Relaxed surfaces of Y3TaPt12 (P4/mmm)

Miller indices refer to the conventional cell with roughly a = 4.1 Å, c = 16.4 Å. A slab's termination, or an adsorbate's site, needn't be the most stable one. Unless it was free, the lattice is the bulk crystal's, which may come from another functional.

A (114) slab with C added as an adsorbate (1 C, 48 Pt, 4 Ta and 12 Y atoms), relaxed in r2SCAN with the first 32 atoms held:
65
Lattice="5.7458 0 0 0 19.9194 0 0 0 22.5347" pbc="T T F"
Y 0 0.054 6.305
Y 0 9.896 6.316
Y 2.873 14.945 6.303
Pt 1.499 7.311 6.543
Pt 4.247 7.311 6.543
Pt 2.873 9.821 6.538
Pt 1.414 12.418 6.546
Pt 4.332 12.418 6.546
Pt 0 14.916 6.514
Pt 1.446 17.478 6.49
Pt 4.3 17.478 6.49
Pt 2.873 0.073 6.552
Pt 1.441 2.673 6.611
Pt 4.305 2.673 6.611
Pt 0 4.959 6.601
Ta 2.873 5.026 6.774
Ta 0 3.328 8.743
Pt 0 8.263 8.806
Pt 1.418 10.742 8.816
Pt 4.328 10.742 8.816
Pt 2.873 13.315 8.813
Pt 1.451 15.789 8.803
Pt 4.295 15.789 8.803
Y 2.873 18.274 8.764
Pt 0 18.382 8.78
Pt 1.418 0.977 8.865
Pt 4.327 0.977 8.865
Pt 2.873 3.312 8.921
Pt 1.424 5.678 8.883
Pt 4.322 5.678 8.883
Y 2.873 8.259 8.876
Y 0 13.282 8.856
Pt 0.001 1.685 11.105
Pt 1.446 19.241 11.147
Pt 4.298 19.242 11.148
Pt 1.456 4.018 11.164
Pt 4.293 4.018 11.165
Pt 1.409 9.138 11.207
Pt 4.339 9.136 11.206
Y 2.869 11.632 11.198
Pt 1.463 14.173 11.224
Pt 4.281 14.17 11.228
Pt 2.871 16.67 11.214
Y 5.744 16.655 11.16
Ta 2.872 1.668 11.286
Pt 2.876 6.538 11.284
Y 0.003 6.63 11.277
Pt 5.742 11.601 11.26
Ta 0 19.912 13.256
Pt 2.87 0.046 13.428
Pt 1.425 2.318 13.423
Pt 4.321 2.316 13.423
Pt 0.006 4.857 13.491
Pt 2.882 9.587 13.507
Pt 5.737 15.162 13.54
Pt 1.363 17.641 13.498
Pt 4.377 17.643 13.498
Pt 1.388 7.291 13.622
Pt 4.371 7.29 13.623
Pt 1.372 12.617 13.561
Pt 4.332 12.6 13.568
Y 0.01 9.88 13.665
Y 2.867 15.159 13.694
Y 2.878 4.87 13.756
C 2.838 11.415 14.013

A (114) slab with O added as an adsorbate (1 O, 48 Pt, 4 Ta and 12 Y atoms), relaxed in r2SCAN with the first 32 atoms held:
65
Lattice="5.7458 0 0 0 19.9194 0 0 0 22.5347" pbc="T T F"
Y 0 0.054 6.305
Y 0 9.896 6.316
Y 2.873 14.945 6.303
Pt 1.499 7.311 6.543
Pt 4.247 7.311 6.543
Pt 2.873 9.821 6.538
Pt 1.414 12.418 6.546
Pt 4.332 12.418 6.546
Pt 0 14.916 6.514
Pt 1.446 17.478 6.49
Pt 4.3 17.478 6.49
Pt 2.873 0.073 6.552
Pt 1.441 2.673 6.611
Pt 4.305 2.673 6.611
Pt 0 4.959 6.601
Ta 2.873 5.026 6.774
Ta 0 3.328 8.743
Pt 0 8.263 8.806
Pt 1.418 10.742 8.816
Pt 4.328 10.742 8.816
Pt 2.873 13.315 8.813
Pt 1.451 15.789 8.803
Pt 4.295 15.789 8.803
Y 2.873 18.274 8.764
Pt 0 18.382 8.78
Pt 1.418 0.977 8.865
Pt 4.327 0.977 8.865
Pt 2.873 3.312 8.921
Pt 1.424 5.678 8.883
Pt 4.322 5.678 8.883
Y 2.873 8.259 8.876
Y 0 13.282 8.856
Pt 0 1.698 11.075
Y 0 16.658 11.132
Pt 1.433 19.246 11.147
Pt 4.312 19.247 11.147
Ta 2.873 1.642 11.248
Pt 1.451 4.034 11.163
Pt 4.295 4.034 11.163
Pt 1.42 9.135 11.234
Pt 4.326 9.135 11.234
Pt 0 11.604 11.226
Y 2.873 11.629 11.177
Pt 1.463 14.165 11.214
Pt 4.283 14.165 11.214
Pt 2.873 16.651 11.216
Pt 2.873 6.547 11.257
Y 0 6.655 11.267
Pt 2.873 0.034 13.396
Pt 1.446 2.346 13.375
Pt 4.299 2.345 13.374
Pt 1.392 17.573 13.437
Pt 4.354 17.573 13.437
Pt 0 4.934 13.466
Pt 1.428 7.44 13.546
Pt 4.318 7.44 13.546
Pt 2.873 9.995 13.523
Pt 1.459 12.488 13.488
Pt 4.286 12.488 13.489
Pt 0 15.061 13.463
Y 2.873 4.945 13.739
Y 0 9.968 13.744
Y 2.873 15.003 13.736
Ta 0 -0.002 13.803
O 0 19.902 15.519

A (114) slab (48 Pt, 4 Ta and 12 Y atoms), relaxed in r2SCAN with the first 32 atoms held:
64
Lattice="5.7458 0 0 0 19.9194 0 0 0 22.5347" pbc="T T F"
Y 0 0.054 6.305
Y 0 9.896 6.316
Y 2.873 14.945 6.303
Pt 1.499 7.311 6.543
Pt 4.247 7.311 6.543
Pt 2.873 9.821 6.538
Pt 1.414 12.418 6.546
Pt 4.332 12.418 6.546
Pt 0 14.916 6.514
Pt 1.446 17.478 6.49
Pt 4.3 17.478 6.49
Pt 2.873 0.073 6.552
Pt 1.441 2.673 6.611
Pt 4.305 2.673 6.611
Pt 0 4.959 6.601
Ta 2.873 5.026 6.774
Ta 0 3.328 8.743
Pt 0 8.263 8.806
Pt 1.418 10.742 8.816
Pt 4.328 10.742 8.816
Pt 2.873 13.315 8.813
Pt 1.451 15.789 8.803
Pt 4.295 15.789 8.803
Y 2.873 18.274 8.764
Pt 0 18.382 8.78
Pt 1.418 0.977 8.865
Pt 4.327 0.977 8.865
Pt 2.873 3.312 8.921
Pt 1.424 5.678 8.883
Pt 4.322 5.678 8.883
Y 2.873 8.259 8.876
Y 0 13.282 8.856
Pt 0 1.688 11.117
Pt 1.454 4.025 11.172
Pt 4.292 4.025 11.172
Pt 1.421 9.134 11.234
Pt 4.325 9.134 11.234
Pt 0 11.606 11.222
Y 2.873 11.639 11.179
Pt 1.456 14.178 11.219
Pt 4.29 14.178 11.219
Y 0 16.66 11.158
Pt 2.873 16.653 11.231
Pt 1.448 19.242 11.152
Pt 4.297 19.242 11.152
Ta 2.873 1.672 11.291
Pt 2.873 6.541 11.254
Y 0 6.651 11.272
Ta 0 19.894 13.261
Pt 2.873 0.041 13.435
Pt 1.433 2.328 13.424
Pt 4.313 2.328 13.424
Pt 0 4.935 13.483
Pt 1.429 7.442 13.547
Pt 4.317 7.442 13.547
Pt 2.873 10 13.521
Pt 1.457 12.495 13.487
Pt 4.289 12.495 13.487
Pt 0 15.095 13.493
Pt 1.374 17.608 13.491
Pt 4.372 17.608 13.491
Y 2.873 4.949 13.73
Y 0 9.971 13.735
Y 2.873 15.017 13.72

A (114) slab (48 Pt, 4 Ta and 12 Y atoms), relaxed in HSE06+D4 with the first 32 atoms held:
64
Lattice="5.7458 0 0 0 19.9194 0 0 0 22.5347" pbc="T T F"
Y 0 0.054 6.305
Y 0 9.896 6.316
Y 2.873 14.945 6.303
Pt 1.499 7.311 6.543
Pt 4.247 7.311 6.543
Pt 2.873 9.821 6.538
Pt 1.414 12.418 6.546
Pt 4.332 12.418 6.546
Pt 0 14.916 6.514
Pt 1.446 17.478 6.49
Pt 4.3 17.478 6.49
Pt 2.873 0.073 6.552
Pt 1.441 2.673 6.611
Pt 4.305 2.673 6.611
Pt 0 4.959 6.601
Ta 2.873 5.026 6.774
Ta 0 3.328 8.743
Pt 0 8.263 8.806
Pt 1.418 10.742 8.816
Pt 4.328 10.742 8.816
Pt 2.873 13.315 8.813
Pt 1.451 15.789 8.803
Pt 4.295 15.789 8.803
Y 2.873 18.274 8.764
Pt 0 18.382 8.78
Pt 1.418 0.977 8.865
Pt 4.327 0.977 8.865
Pt 2.873 3.312 8.921
Pt 1.424 5.678 8.883
Pt 4.322 5.678 8.883
Y 2.873 8.259 8.876
Y 0 13.282 8.856
Pt 0 1.688 11.087
Pt 1.45 4.023 11.133
Pt 4.295 4.023 11.133
Y 2.873 11.646 11.136
Y 0 16.668 11.109
Pt 1.444 19.246 11.111
Pt 4.302 19.246 11.111
Ta 2.873 1.674 11.232
Pt 2.873 6.538 11.208
Y 0 6.65 11.22
Pt 1.42 9.138 11.174
Pt 4.326 9.138 11.174
Pt 0 11.611 11.172
Pt 1.458 14.194 11.161
Pt 4.288 14.194 11.161
Pt 2.873 16.672 11.181
Ta 0 19.906 13.192
Pt 2.873 0.053 13.365
Pt 1.442 2.332 13.356
Pt 4.304 2.332 13.356
Pt 0 4.938 13.402
Pt 2.873 9.997 13.438
Pt 1.448 12.525 13.406
Pt 4.298 12.525 13.406
Pt 0 15.109 13.417
Pt 1.369 17.624 13.414
Pt 4.377 17.624 13.414
Pt 1.436 7.459 13.461
Pt 4.31 7.459 13.461
Y 2.873 4.955 13.637
Y 0 9.989 13.617
Y 2.873 15.033 13.61

A (114) slab with C added as an adsorbate (1 C, 48 Pt, 4 Ta and 12 Y atoms), relaxed in HSE06+D4 with the first 32 atoms held:
65
Lattice="5.7458 0 0 0 19.9194 0 0 0 22.5347" pbc="T T F"
Y 0 0.054 6.305
Y 0 9.896 6.316
Y 2.873 14.945 6.303
Pt 1.499 7.311 6.543
Pt 4.247 7.311 6.543
Pt 2.873 9.821 6.538
Pt 1.414 12.418 6.546
Pt 4.332 12.418 6.546
Pt 0 14.916 6.514
Pt 1.446 17.478 6.49
Pt 4.3 17.478 6.49
Pt 2.873 0.073 6.552
Pt 1.441 2.673 6.611
Pt 4.305 2.673 6.611
Pt 0 4.959 6.601
Ta 2.873 5.026 6.774
Ta 0 3.328 8.743
Pt 0 8.263 8.806
Pt 1.418 10.742 8.816
Pt 4.328 10.742 8.816
Pt 2.873 13.315 8.813
Pt 1.451 15.789 8.803
Pt 4.295 15.789 8.803
Y 2.873 18.274 8.764
Pt 0 18.382 8.78
Pt 1.418 0.977 8.865
Pt 4.327 0.977 8.865
Pt 2.873 3.312 8.921
Pt 1.424 5.678 8.883
Pt 4.322 5.678 8.883
Y 2.873 8.259 8.876
Y 0 13.282 8.856
Pt 0 1.691 11.076
Pt 1.453 4.021 11.129
Pt 4.295 4.021 11.129
Y 2.869 11.637 11.113
Y 5.744 16.661 11.111
Pt 1.441 19.245 11.106
Pt 4.304 19.246 11.106
Ta 2.873 1.67 11.221
Pt 2.876 6.541 11.224
Y 0.003 6.633 11.215
Pt 1.412 9.148 11.163
Pt 4.335 9.146 11.161
Pt 5.742 11.603 11.227
Pt 1.469 14.181 11.171
Pt 4.279 14.176 11.177
Pt 2.872 16.681 11.168
Ta 0 0.001 13.187
Pt 2.871 0.061 13.353
Pt 1.433 2.326 13.353
Pt 4.313 2.324 13.352
Pt 0.005 4.883 13.407
Pt 2.881 9.673 13.442
Pt 1.355 17.651 13.421
Pt 4.386 17.653 13.421
Pt 1.403 7.33 13.515
Pt 4.355 7.327 13.515
Pt 1.392 12.622 13.467
Pt 4.312 12.601 13.476
Pt 5.737 15.165 13.463
Y 0.007 9.866 13.57
Y 2.868 15.179 13.59
Y 2.877 4.89 13.663
C 2.836 11.471 14.011

A (114) slab with O added as an adsorbate (1 O, 48 Pt, 4 Ta and 12 Y atoms), relaxed in HSE06+D4 with the first 32 atoms held:
65
Lattice="5.7458 0 0 0 19.9194 0 0 0 22.5347" pbc="T T F"
Y 0 0.054 6.305
Y 0 9.896 6.316
Y 2.873 14.945 6.303
Pt 1.499 7.311 6.543
Pt 4.247 7.311 6.543
Pt 2.873 9.821 6.538
Pt 1.414 12.418 6.546
Pt 4.332 12.418 6.546
Pt 0 14.916 6.514
Pt 1.446 17.478 6.49
Pt 4.3 17.478 6.49
Pt 2.873 0.073 6.552
Pt 1.441 2.673 6.611
Pt 4.305 2.673 6.611
Pt 0 4.959 6.601
Ta 2.873 5.026 6.774
Ta 0 3.328 8.743
Pt 0 8.263 8.806
Pt 1.418 10.742 8.816
Pt 4.328 10.742 8.816
Pt 2.873 13.315 8.813
Pt 1.451 15.789 8.803
Pt 4.295 15.789 8.803
Y 2.873 18.274 8.764
Pt 0 18.382 8.78
Pt 1.418 0.977 8.865
Pt 4.327 0.977 8.865
Pt 2.873 3.312 8.921
Pt 1.424 5.678 8.883
Pt 4.322 5.678 8.883
Y 2.873 8.259 8.876
Y 0 13.282 8.856
Pt 0 1.691 11.055
Pt 1.445 4.03 11.121
Pt 4.301 4.03 11.121
Y 2.873 11.629 11.132
Y 0 16.657 11.09
Pt 1.429 19.245 11.11
Pt 4.317 19.245 11.111
Ta 2.873 1.64 11.193
Pt 2.873 6.545 11.209
Y 0 6.651 11.215
Pt 1.419 9.134 11.177
Pt 4.327 9.134 11.177
Pt 0 11.605 11.175
Pt 1.466 14.172 11.158
Pt 4.28 14.172 11.158
Pt 2.873 16.662 11.16
Pt 2.873 0.042 13.327
Pt 1.459 2.355 13.309
Pt 4.287 2.355 13.309
Pt 0 4.939 13.389
Pt 2.873 9.99 13.444
Pt 1.452 12.508 13.413
Pt 4.293 12.508 13.413
Pt 0 15.052 13.388
Pt 1.398 17.574 13.365
Pt 4.348 17.574 13.365
Pt 1.432 7.452 13.463
Pt 4.314 7.452 13.463
Ta 0 0.01 13.648
Y 2.873 4.954 13.639
Y 0 9.978 13.627
Y 2.873 15.007 13.616
O 0 19.872 15.36

A (114) slab (48 Pt, 4 Ta and 12 Y atoms), relaxed in RPBE:
64
Lattice="5.8197 0 0 0 20.19 0 0 0 22.6357" pbc="T T F"
Y 0 0.065 7.585
Y 0 10.04 7.603
Y 2.91 15.159 7.585
Pt 1.463 17.727 7.73
Pt 4.357 17.727 7.73
Pt 2.91 0.095 7.794
Pt 1.52 7.412 7.789
Pt 4.299 7.412 7.789
Pt 2.91 9.964 7.78
Pt 1.435 12.595 7.793
Pt 4.385 12.595 7.793
Pt 0 15.13 7.76
Pt 1.46 2.724 7.858
Pt 4.36 2.724 7.858
Pt 0 5.034 7.854
Ta 2.91 5.106 8.049
Ta 0 3.383 10.019
Y 2.91 18.537 10.03
Pt 0 8.378 10.098
Y 2.91 8.382 10.149
Pt 1.437 10.898 10.104
Pt 4.382 10.898 10.104
Y 0 13.474 10.13
Pt 2.91 13.507 10.1
Pt 1.468 16.018 10.089
Pt 4.351 16.018 10.089
Pt 0 18.643 10.066
Pt 1.437 1.008 10.153
Pt 4.382 1.008 10.153
Pt 2.91 3.372 10.203
Pt 1.44 5.763 10.174
Pt 4.38 5.763 10.174
Pt 0 1.721 12.433
Pt 1.473 4.084 12.483
Pt 4.347 4.084 12.483
Pt 1.442 9.264 12.547
Pt 4.378 9.264 12.547
Pt 0 11.776 12.535
Y 2.91 11.808 12.506
Pt 1.473 14.385 12.532
Pt 4.347 14.385 12.532
Y 0 16.9 12.486
Pt 2.91 16.904 12.538
Pt 1.47 19.519 12.462
Pt 4.35 19.519 12.462
Ta 2.91 1.709 12.617
Pt 2.91 6.639 12.57
Y 0 6.745 12.605
Ta 0 20.177 14.586
Pt 2.91 0.058 14.781
Pt 1.45 2.368 14.778
Pt 4.37 2.368 14.778
Pt 0 4.997 14.842
Pt 1.475 12.688 14.843
Pt 4.345 12.688 14.843
Pt 1.39 17.87 14.847
Pt 4.43 17.87 14.847
Pt 1.447 7.555 14.905
Pt 4.372 7.555 14.905
Pt 2.91 10.152 14.876
Pt 0 15.319 14.856
Y 2.91 15.243 15.032
Y 2.91 5.027 15.05
Y 0 10.123 15.05

A (114) slab with C added as an adsorbate (1 C, 96 Pt, 8 Ta and 24 Y atoms), relaxed in RPBE with the first 64 atoms held:
129
Lattice="11.6395 0 0 0 20.19 0 0 0 22.6357" pbc="T T F"
Y 0 0.065 6.335
Y 5.82 0.065 6.335
Y 2.91 15.159 6.335
Y 8.73 15.159 6.335
Y 0 10.04 6.353
Y 5.82 10.04 6.353
Pt 2.91 0.095 6.544
Pt 8.73 0.095 6.544
Pt 1.52 7.412 6.539
Pt 4.299 7.412 6.539
Pt 7.34 7.412 6.539
Pt 10.119 7.412 6.539
Pt 2.91 9.964 6.53
Pt 8.73 9.964 6.53
Pt 1.435 12.595 6.543
Pt 4.385 12.595 6.543
Pt 7.255 12.595 6.543
Pt 10.204 12.595 6.543
Pt 0 15.13 6.51
Pt 5.82 15.13 6.51
Pt 1.463 17.727 6.48
Pt 4.357 17.727 6.48
Pt 7.282 17.727 6.48
Pt 10.177 17.727 6.48
Pt 1.46 2.724 6.608
Pt 4.36 2.724 6.608
Pt 7.28 2.724 6.608
Pt 10.18 2.724 6.608
Pt 0 5.034 6.604
Pt 5.82 5.034 6.604
Ta 2.91 5.106 6.799
Ta 8.73 5.106 6.799
Ta 0 3.383 8.769
Ta 5.82 3.383 8.769
Pt 0 8.378 8.848
Pt 5.82 8.378 8.848
Pt 1.468 16.018 8.839
Pt 4.351 16.018 8.839
Pt 7.288 16.018 8.839
Pt 10.171 16.018 8.839
Y 2.91 18.537 8.78
Y 8.73 18.537 8.78
Pt 0 18.643 8.816
Pt 5.82 18.643 8.816
Pt 1.437 1.008 8.903
Pt 4.382 1.008 8.903
Pt 7.257 1.008 8.903
Pt 10.202 1.008 8.903
Pt 1.44 5.763 8.924
Pt 4.38 5.763 8.924
Pt 7.26 5.763 8.924
Pt 10.199 5.763 8.924
Y 2.91 8.382 8.899
Y 8.73 8.382 8.899
Pt 1.437 10.898 8.854
Pt 4.382 10.898 8.854
Pt 7.257 10.898 8.854
Pt 10.202 10.898 8.854
Y 0 13.474 8.88
Pt 2.91 13.507 8.85
Y 5.82 13.474 8.88
Pt 8.73 13.507 8.85
Pt 2.91 3.372 8.953
Pt 8.73 3.372 8.953
Pt -0.001 1.723 11.176
Pt 5.82 1.723 11.176
Pt 1.472 4.084 11.232
Pt 4.347 4.084 11.232
Pt 7.292 4.084 11.23
Pt 10.167 4.084 11.23
Y 5.822 16.9 11.235
Y 11.637 16.9 11.235
Pt 1.468 19.521 11.212
Pt 4.352 19.521 11.212
Pt 7.289 19.52 11.21
Pt 10.17 19.52 11.21
Pt 2.91 6.64 11.342
Pt 8.73 6.637 11.321
Pt 1.434 9.272 11.287
Pt 4.386 9.272 11.287
Pt 7.266 9.264 11.29
Pt 10.193 9.264 11.29
Pt 0.018 11.773 11.297
Y 2.91 11.802 11.277
Pt 5.802 11.773 11.297
Y 8.73 11.819 11.256
Pt 1.482 14.378 11.279
Pt 4.338 14.378 11.279
Pt 7.289 14.388 11.294
Pt 10.17 14.388 11.294
Pt 2.91 16.911 11.272
Pt 8.73 16.907 11.29
Ta 2.91 1.709 11.364
Ta 8.73 1.711 11.365
Y 0 6.743 11.353
Y 5.82 6.743 11.353
Ta 5.829 -0.001 13.334
Ta 11.63 -0.001 13.334
Pt 2.911 0.065 13.531
Pt 8.73 0.063 13.528
Pt 1.445 2.364 13.526
Pt 4.375 2.365 13.526
Pt 7.267 2.368 13.526
Pt 10.193 2.369 13.526
Pt 5.829 4.974 13.592
Pt 11.631 4.974 13.592
Pt 2.91 9.84 13.647
Pt 8.73 10.152 13.627
Pt 7.31 12.671 13.621
Pt 10.149 12.671 13.621
Pt 1.356 12.792 13.647
Pt 4.463 12.792 13.647
Pt 5.831 15.36 13.631
Pt 11.629 15.361 13.631
Pt 1.381 17.893 13.601
Pt 4.439 17.893 13.601
Pt 7.211 17.884 13.598
Pt 10.249 17.884 13.598
Pt 1.403 7.459 13.704
Pt 4.417 7.459 13.705
Pt 7.278 7.527 13.66
Pt 10.181 7.527 13.66
Y 2.91 4.986 13.817
Y 8.73 5.001 13.805
Y 5.872 10.068 13.766
Y 11.588 10.068 13.766
Y 8.73 15.25 13.784
Y 2.91 15.359 13.75
C 2.91 11.709 14.11

A (114) slab with O added as an adsorbate (1 O, 96 Pt, 8 Ta and 24 Y atoms), relaxed in RPBE with the first 64 atoms held:
129
Lattice="11.6395 0 0 0 20.19 0 0 0 22.6357" pbc="T T F"
Y 0 0.065 6.335
Y 5.82 0.065 6.335
Y 2.91 15.159 6.335
Y 8.73 15.159 6.335
Y 0 10.04 6.353
Y 5.82 10.04 6.353
Pt 2.91 0.095 6.544
Pt 8.73 0.095 6.544
Pt 1.52 7.412 6.539
Pt 4.299 7.412 6.539
Pt 7.34 7.412 6.539
Pt 10.119 7.412 6.539
Pt 2.91 9.964 6.53
Pt 8.73 9.964 6.53
Pt 1.435 12.595 6.543
Pt 4.385 12.595 6.543
Pt 7.255 12.595 6.543
Pt 10.204 12.595 6.543
Pt 0 15.13 6.51
Pt 5.82 15.13 6.51
Pt 1.463 17.727 6.48
Pt 4.357 17.727 6.48
Pt 7.282 17.727 6.48
Pt 10.177 17.727 6.48
Pt 1.46 2.724 6.608
Pt 4.36 2.724 6.608
Pt 7.28 2.724 6.608
Pt 10.18 2.724 6.608
Pt 0 5.034 6.604
Pt 5.82 5.034 6.604
Ta 2.91 5.106 6.799
Ta 8.73 5.106 6.799
Ta 0 3.383 8.769
Ta 5.82 3.383 8.769
Pt 0 8.378 8.848
Pt 5.82 8.378 8.848
Pt 1.468 16.018 8.839
Pt 4.351 16.018 8.839
Pt 7.288 16.018 8.839
Pt 10.171 16.018 8.839
Y 2.91 18.537 8.78
Y 8.73 18.537 8.78
Pt 0 18.643 8.816
Pt 5.82 18.643 8.816
Pt 1.437 1.008 8.903
Pt 4.382 1.008 8.903
Pt 7.257 1.008 8.903
Pt 10.202 1.008 8.903
Pt 1.44 5.763 8.924
Pt 4.38 5.763 8.924
Pt 7.26 5.763 8.924
Pt 10.199 5.763 8.924
Y 2.91 8.382 8.899
Y 8.73 8.382 8.899
Pt 1.437 10.898 8.854
Pt 4.382 10.898 8.854
Pt 7.257 10.898 8.854
Pt 10.202 10.898 8.854
Y 0 13.474 8.88
Pt 2.91 13.507 8.85
Y 5.82 13.474 8.88
Pt 8.73 13.507 8.85
Pt 2.91 3.372 8.953
Pt 8.73 3.372 8.953
Pt 0 1.743 11.139
Pt 5.82 1.717 11.173
Pt 1.475 4.099 11.234
Pt 4.351 4.086 11.225
Pt 7.289 4.086 11.225
Pt 10.165 4.098 11.234
Y 0 16.907 11.21
Y 5.819 16.896 11.223
Pt 1.45 19.533 11.215
Pt 4.346 19.514 11.208
Pt 7.293 19.514 11.208
Pt 10.189 19.533 11.215
Ta 2.889 1.693 11.34
Ta 8.75 1.693 11.341
Pt 2.911 6.645 11.32
Pt 8.728 6.645 11.321
Y 0 6.756 11.349
Pt 1.44 9.27 11.297
Pt 4.38 9.264 11.298
Pt 7.26 9.264 11.298
Pt 10.199 9.27 11.297
Pt 0 11.778 11.287
Y 2.912 11.805 11.253
Pt 5.82 11.775 11.288
Y 8.728 11.805 11.254
Pt 1.48 14.38 11.275
Pt 4.346 14.378 11.282
Pt 7.293 14.378 11.282
Pt 10.159 14.38 11.275
Pt 2.914 16.9 11.281
Pt 8.725 16.9 11.281
Y 5.82 6.744 11.354
Ta 5.82 20.182 13.332
Pt 2.923 0.06 13.509
Pt 8.713 0.06 13.509
Pt 1.464 2.383 13.492
Pt 4.372 2.372 13.506
Pt 7.267 2.373 13.506
Pt 10.175 2.382 13.492
Pt 1.411 17.839 13.545
Pt 10.227 17.84 13.545
Pt 0 5.01 13.577
Pt 5.82 4.991 13.586
Pt 2.909 10.148 13.627
Pt 8.73 10.148 13.627
Pt 1.475 12.685 13.592
Pt 4.343 12.681 13.594
Pt 7.295 12.681 13.594
Pt 10.163 12.686 13.592
Pt 0 15.286 13.57
Pt 5.819 15.314 13.595
Pt 4.43 17.864 13.578
Pt 7.208 17.863 13.578
Pt 1.451 7.558 13.653
Pt 4.371 7.556 13.656
Pt 7.267 7.556 13.656
Pt 10.187 7.558 13.653
Y 2.912 5.021 13.803
Y 8.728 5.021 13.803
Y 0 10.123 13.807
Y 5.819 10.122 13.808
Y 2.915 15.235 13.792
Y 8.724 15.235 13.792
Ta -0.001 0.011 13.94
O 0 20.174 15.677

A (114) slab (96 Pt, 8 Ta and 24 Y atoms), relaxed in RPBE with the first 64 atoms held:
128
Lattice="11.6395 0 0 0 20.19 0 0 0 22.6357" pbc="T T F"
Y 0 0.065 6.335
Y 5.82 0.065 6.335
Y 2.91 15.159 6.335
Y 8.73 15.159 6.335
Y 0 10.04 6.353
Y 5.82 10.04 6.353
Pt 2.91 0.095 6.544
Pt 8.73 0.095 6.544
Pt 1.52 7.412 6.539
Pt 4.299 7.412 6.539
Pt 7.34 7.412 6.539
Pt 10.119 7.412 6.539
Pt 2.91 9.964 6.53
Pt 8.73 9.964 6.53
Pt 1.435 12.595 6.543
Pt 4.385 12.595 6.543
Pt 7.255 12.595 6.543
Pt 10.204 12.595 6.543
Pt 0 15.13 6.51
Pt 5.82 15.13 6.51
Pt 1.463 17.727 6.48
Pt 4.357 17.727 6.48
Pt 7.282 17.727 6.48
Pt 10.177 17.727 6.48
Pt 1.46 2.724 6.608
Pt 4.36 2.724 6.608
Pt 7.28 2.724 6.608
Pt 10.18 2.724 6.608
Pt 0 5.034 6.604
Pt 5.82 5.034 6.604
Ta 2.91 5.106 6.799
Ta 8.73 5.106 6.799
Ta 0 3.383 8.769
Ta 5.82 3.383 8.769
Pt 0 8.378 8.848
Pt 5.82 8.378 8.848
Pt 1.468 16.018 8.839
Pt 4.351 16.018 8.839
Pt 7.288 16.018 8.839
Pt 10.171 16.018 8.839
Y 2.91 18.537 8.78
Y 8.73 18.537 8.78
Pt 0 18.643 8.816
Pt 5.82 18.643 8.816
Pt 1.437 1.008 8.903
Pt 4.382 1.008 8.903
Pt 7.257 1.008 8.903
Pt 10.202 1.008 8.903
Pt 1.44 5.763 8.924
Pt 4.38 5.763 8.924
Pt 7.26 5.763 8.924
Pt 10.199 5.763 8.924
Y 2.91 8.382 8.899
Y 8.73 8.382 8.899
Pt 1.437 10.898 8.854
Pt 4.382 10.898 8.854
Pt 7.257 10.898 8.854
Pt 10.202 10.898 8.854
Y 0 13.474 8.88
Pt 2.91 13.507 8.85
Y 5.82 13.474 8.88
Pt 8.73 13.507 8.85
Pt 2.91 3.372 8.953
Pt 8.73 3.372 8.953
Pt 0 1.726 11.18
Pt 5.82 1.725 11.181
Pt 1.473 4.09 11.235
Pt 4.347 4.089 11.234
Pt 7.293 4.089 11.234
Pt 10.166 4.09 11.235
Y 0 16.905 11.232
Y 5.82 16.905 11.233
Pt 1.466 19.524 11.217
Pt 4.349 19.523 11.213
Pt 7.291 19.523 11.213
Pt 10.173 19.524 11.217
Pt 2.91 6.643 11.319
Pt 8.73 6.643 11.319
Pt 1.441 9.269 11.297
Pt 4.379 9.269 11.297
Pt 7.261 9.269 11.297
Pt 10.198 9.269 11.297
Pt 0 11.78 11.286
Y 2.91 11.813 11.254
Pt 5.82 11.78 11.286
Y 8.73 11.813 11.254
Pt 1.473 14.389 11.281
Pt 4.346 14.389 11.281
Pt 7.293 14.389 11.281
Pt 10.167 14.389 11.281
Pt 2.909 16.905 11.289
Pt 8.73 16.905 11.289
Ta 2.91 1.713 11.365
Ta 8.729 1.713 11.365
Y 0 6.751 11.354
Y 5.82 6.75 11.354
Ta 0 20.181 13.34
Ta 5.82 20.182 13.336
Pt 2.911 0.063 13.532
Pt 8.729 0.063 13.532
Pt 1.451 2.371 13.525
Pt 4.37 2.371 13.526
Pt 7.269 2.371 13.526
Pt 10.189 2.371 13.525
Pt 0 5.003 13.589
Pt 5.82 5.003 13.59
Pt 2.91 10.156 13.626
Pt 8.73 10.156 13.626
Pt 1.475 12.691 13.591
Pt 4.345 12.692 13.591
Pt 7.294 12.692 13.591
Pt 10.165 12.691 13.591
Pt 0 15.323 13.601
Pt 5.82 15.323 13.601
Pt 1.39 17.875 13.594
Pt 4.431 17.875 13.594
Pt 7.209 17.875 13.594
Pt 10.25 17.875 13.594
Pt 1.451 7.562 13.654
Pt 4.369 7.562 13.654
Pt 7.27 7.562 13.654
Pt 10.189 7.562 13.654
Y 2.91 5.03 13.799
Y 8.73 5.03 13.799
Y 0 10.129 13.803
Y 5.82 10.129 13.802
Y 2.91 15.246 13.785
Y 8.73 15.246 13.785
